Relaxed surfaces of SiO2 (C2/c)

Miller indices refer to the conventional cell with roughly a = 7.1 Å, b = 12.4 Å, c = 7.1 Å, beta = 119.6°. A slab's termination, or an adsorbate's site, needn't be the most stable one. Unless it was free, the lattice is the bulk crystal's, which may come from another functional.

A (111) slab (48 O and 24 Si atoms), relaxed in r2SCAN with the first 30 atoms held:
72
Lattice="7.1548 0 0 -1.8259 11.1313 0 0 0 26.5085" pbc="T T F"
Si -0.938 8.973 11.242
O 1.053 5.935 11.346
O 3.866 4.912 11.492
O -0.253 3.67 11.564
O 2.56 2.647 11.711
Si 2.724 10.741 11.814
O 3.095 0.135 12.303
O 5.694 0.621 12.348
Si 0.158 5.032 12.333
O 3 9.278 12.426
O 5.971 5.846 12.744
Si 2.462 1.521 12.863
Si 4.388 5.521 12.896
O -0.986 9.049 12.854
O 0.927 1.296 13.254
O 3.592 6.862 13.254
Si 6.548 1.071 13.645
Si 2.796 8.202 13.613
O 1.015 4.675 13.654
O 1.212 7.877 13.765
O 4.184 4.445 14.083
O 3.316 1.971 14.161
O 5.915 2.457 14.206
Si -0.129 8.691 14.175
Si 4.459 2.982 14.694
O 4.623 11.076 14.798
O 0.282 10.053 14.944
O 3.318 8.811 15.017
O -1.024 7.788 15.163
Si 0.967 4.751 15.266
O 4.133 9.695 5.702
Si 4.373 9.712 7.188
O 4.389 8.426 8.149
O 4.705 10.951 8.14
O 4.879 6.028 8.825
Si -0.795 5.518 8.852
O 0.332 6.606 8.903
O -0.547 3.996 8.954
O 2.35 4.126 9.446
Si 4.246 7.442 9.407
Si 6.486 0.061 9.75
O 2.713 7.338 9.804
O -0.234 1.585 9.946
Si 6.245 2.993 10.243
Si 1.211 7.077 10.239
O 3.154 10.725 10.23
O 4.667 2.83 10.26
O -1.344 10.343 10.521
Si 3.246 3.648 10.601
O 5.156 7.852 10.671
O 0.534 8.467 10.739
O -0.505 5.257 15.769
O 2.028 5.871 15.838
Si 3.937 10.075 15.908
O 1.373 3.381 15.988
O 2.516 10.894 16.248
O 4.03 2.999 16.278
Si 5.973 6.647 16.27
Si 0.939 10.73 16.265
O 2.089 1.007 16.563
O 4.471 6.385 16.705
Si 2.524 2.532 16.758
Si 2.938 6.282 17.102
O 4.834 9.597 17.062
O -0.303 7.117 17.605
O 0.576 9.727 17.555
O 2.304 7.696 17.683
Si 0.824 8.206 17.656
O 2.479 2.772 18.369
O 2.795 5.297 18.359
Si 2.81 4.012 19.321
O 3.051 4.029 20.806

A (13-1) slab (48 O and 24 Si atoms), relaxed in r2SCAN with the first 26 atoms held:
72
Lattice="7.1889 0 0 -1.7759 11.1394 0 0 0 24.2549" pbc="T T F"
Si 4.512 9.933 10.293
Si 0.873 4.747 10.528
O 6.503 0.317 10.813
O 5.727 9.017 10.833
O 2.448 0.132 10.937
O 3.103 9.398 10.881
Si 4.497 3.309 11.491
O 0.895 8.139 11.604
O 3.089 2.562 11.762
Si 2.422 8.467 12.014
O 5.713 2.461 12.133
O 0.888 4.776 12.127
O 4.482 4.776 12.127
O 3.252 7.092 12.122
Si -0.632 8.394 12.063
Si 6.543 1.086 12.241
Si 2.408 1.159 12.192
O 5.876 6.991 12.493
O 0.881 1.414 12.65
Si 4.468 6.244 12.764
O -0.672 9.421 13.318
O 5.861 0.154 13.374
O 3.238 0.536 13.422
O 2.462 9.236 13.442
Si 0.903 4.806 13.727
Si 2.677 10.759 13.962
O 3.881 3.005 7.413
O 1.266 3.441 7.445
Si 2.712 4.034 7.449
O 2.914 5.593 7.42
O 5.951 4.971 7.657
O 6.269 2.067 8.098
O -0.5 7.562 8.253
Si 4.793 2.34 8.627
Si 0.548 2.444 8.572
O 1.49 1.157 8.651
Si 5.998 6.085 8.71
O 0.804 9.92 8.715
O 4.521 9.89 8.747
Si 0.719 8.373 8.765
Si 3.029 6.307 8.929
O 2.096 7.62 8.888
O 4.051 0.967 9.006
Si 2.641 0.278 9.342
O 4.531 6.561 9.333
O 4.707 3.367 9.88
O 2.322 5.161 9.86
O 0.6 3.239 9.985
O -0.252 5.779 10.045
O 2.028 3.773 14.21
O 1.176 6.314 14.27
O -0.546 4.392 14.395
O 4.258 6.186 14.375
O 4.433 2.992 14.922
Si -0.865 9.274 14.912
O 4.914 8.586 15.249
Si 5.935 3.246 15.326
O 6.869 1.933 15.367
Si 1.057 1.18 15.489
Si 2.966 3.468 15.545
O -0.804 10.772 15.54
O 2.668 10.802 15.508
Si 4.172 7.212 15.628
O 0.285 8.396 15.604
Si 1.228 7.109 15.683
O 2.276 1.99 16.001
O 2.696 7.486 16.157
O 3.013 4.582 16.598
O 6.051 3.959 16.835
Si 6.253 5.519 16.806
O 0.51 6.112 16.809
O 5.084 6.548 16.842

A (010) slab (128 O and 64 Si atoms), relaxed in r2SCAN with the first 60 atoms held:
192
Lattice="12.4118 0 0 0.1268 14.296 0 0 0 26.1773" pbc="T T F"
O 3.103 0 11.774
O 6.222 1.787 11.774
O 9.341 3.574 11.774
O 0.048 5.361 11.774
O 3.166 7.148 11.774
O 6.285 8.935 11.774
O 9.404 10.722 11.774
O 0.111 12.509 11.774
Si 5.779 2.531 13.119
O 11.366 2.514 13.058
O 4.196 2.847 13.058
Si 9.784 2.83 13.119
O 5.192 6.088 13.058
Si 12.016 6.105 13.119
Si 3.61 6.404 13.119
O 10.434 6.421 13.058
Si 5.842 9.679 13.119
O 11.429 9.662 13.058
O 4.26 9.995 13.058
Si 9.847 9.978 13.119
O 5.255 13.236 13.058
Si 12.079 13.253 13.119
Si 3.673 13.552 13.119
O 10.497 13.569 13.058
O 1.575 2.681 13.211
O 7.813 6.255 13.211
O 1.639 9.829 13.211
O 7.876 13.403 13.211
O 0.379 0.326 13.31
O 8.945 1.461 13.31
O 6.617 3.9 13.31
O 2.771 5.035 13.31
O 0.443 7.474 13.31
O 9.009 8.609 13.31
O 6.68 11.048 13.31
O 2.835 12.183 13.31
Si 0.272 1.883 13.733
Si 2.878 3.478 13.733
Si 6.51 5.457 13.733
Si 9.116 7.052 13.733
Si 0.336 9.031 13.733
Si 2.942 10.626 13.733
Si 6.573 12.605 13.733
Si 9.179 14.2 13.733
O 3.247 0.211 14.399
O 6.077 1.576 14.399
O 9.485 3.785 14.399
O 12.315 5.15 14.399
O 3.311 7.359 14.399
O 6.141 8.724 14.399
O 9.548 10.933 14.399
O 12.378 12.298 14.399
O 0.16 1.998 15.348
O 2.99 3.363 15.348
O 6.398 5.572 15.348
O 9.228 6.937 15.348
O 0.224 9.146 15.348
O 3.054 10.511 15.348
O 6.461 12.72 15.348
O 9.291 14.085 15.348
O 1.649 4.197 6.664
O 8.781 4.955 6.667
O 1.713 11.345 6.664
O 8.845 12.103 6.667
O 2.255 1.682 6.753
O 2.319 8.83 6.753
O 4.447 3.15 6.922
O 0.976 6.636 6.937
O 4.511 10.298 6.922
O 1.04 13.784 6.937
O 5.546 0.603 6.99
O 7.082 2.903 6.998
O 5.609 7.751 6.99
O 7.146 10.051 6.998
Si 2.843 3.138 7.133
Si 2.906 10.286 7.133
O 11.413 4.809 7.244
O 11.477 11.957 7.244
Si 5.663 2.059 7.428
Si 5.727 9.207 7.428
Si 0.616 5.166 7.472
Si 0.679 12.314 7.472
Si 7.645 4.242 7.581
Si 7.709 11.39 7.581
Si 9.96 5.257 7.741
Si 10.023 12.405 7.741
Si 1.497 0.722 7.788
Si 1.561 7.87 7.788
O 6.564 5.164 8.299
O 9.861 6.75 8.335
O 6.628 12.312 8.299
O 9.924 13.898 8.335
O 0.191 1.494 8.415
O 0.255 8.642 8.415
O 2.665 3.406 8.704
O 2.728 10.554 8.704
O 9.063 4.214 8.916
O 9.127 11.362 8.916
O 2.491 0.299 9.037
O 2.554 7.447 9.037
O 5.883 2.225 9.128
O 0.657 5.339 9.1
O 5.947 9.373 9.128
O 0.72 12.487 9.1
Si 9.472 0.207 9.827
Si 6.013 5.341 9.817
Si 9.535 7.355 9.827
Si 6.077 12.489 9.817
Si 12.178 1.755 9.948
Si 12.242 8.903 9.948
O 8.116 1.07 9.98
O 8.18 8.218 9.98
Si 3.36 3.618 10.113
O 4.622 4.608 10.146
Si 3.423 10.766 10.113
O 4.685 11.756 10.146
O 12.023 3.33 10.249
O 5.906 6.89 10.196
O 12.087 10.478 10.249
O 5.969 14.038 10.196
O 10.749 1.072 10.29
Si 6.48 1.234 10.254
O 10.812 8.22 10.29
Si 6.543 8.382 10.254
Si 0.629 4.564 10.52
Si 0.693 11.712 10.52
Si 2.547 0.879 10.564
O 3.578 2.12 10.639
Si 8.777 4.548 10.623
Si 2.61 8.027 10.564
O 3.641 9.268 10.639
Si 8.84 11.696 10.623
O 7.179 4.601 10.702
O 9.437 6.004 10.722
O 7.242 11.749 10.702
O 9.5 13.152 10.722
O 0.982 1.227 10.873
O 1.045 8.375 10.873
O 2.144 4.257 10.953
O 2.207 11.405 10.953
Si 3.32 0.21 16.021
Si 6.005 1.626 16.018
Si 9.556 3.784 16.025
Si 12.243 5.2 16.017
Si 3.384 7.358 16.021
Si 6.069 8.774 16.018
Si 9.62 10.932 16.025
Si 12.307 12.348 16.017
O 9.641 2.206 16.422
O 5.979 3.18 16.386
O 3.482 5.78 16.436
O 12.205 6.754 16.384
O 9.705 9.354 16.422
O 6.043 10.328 16.386
O 3.545 12.928 16.436
O 12.269 13.902 16.384
O 4.665 0.911 16.53
O 10.905 4.478 16.529
O 4.728 8.059 16.53
O 10.969 11.626 16.529
Si 8.886 0.751 16.621
Si 0.427 1.029 16.626
Si 2.715 4.324 16.619
Si 6.665 4.607 16.629
Si 8.95 7.899 16.621
Si 0.49 8.177 16.626
Si 2.778 11.472 16.619
Si 6.728 11.755 16.629
O 2.032 0.866 16.732
O 7.294 0.94 16.721
O 8.273 4.45 16.734
O 1.123 4.523 16.72
O 2.095 8.014 16.732
O 7.357 8.088 16.721
O 8.336 11.598 16.734
O 1.187 11.671 16.72
O 12.098 1.631 17.924
O 5.921 5.211 17.921
O 12.162 8.779 17.924
O 5.984 12.359 17.921
O 9.704 0.336 17.953
O 3.528 3.913 17.954
O 9.768 7.484 17.953
O 3.592 11.061 17.954
Si 4.378 5.259 18.438
Si 4.441 12.407 18.438
Si 10.564 1.663 18.461
Si 10.627 8.811 18.461
O 10.028 2.708 19.406
O 3.844 6.305 19.383
O 10.091 9.856 19.406
O 3.908 13.453 19.383
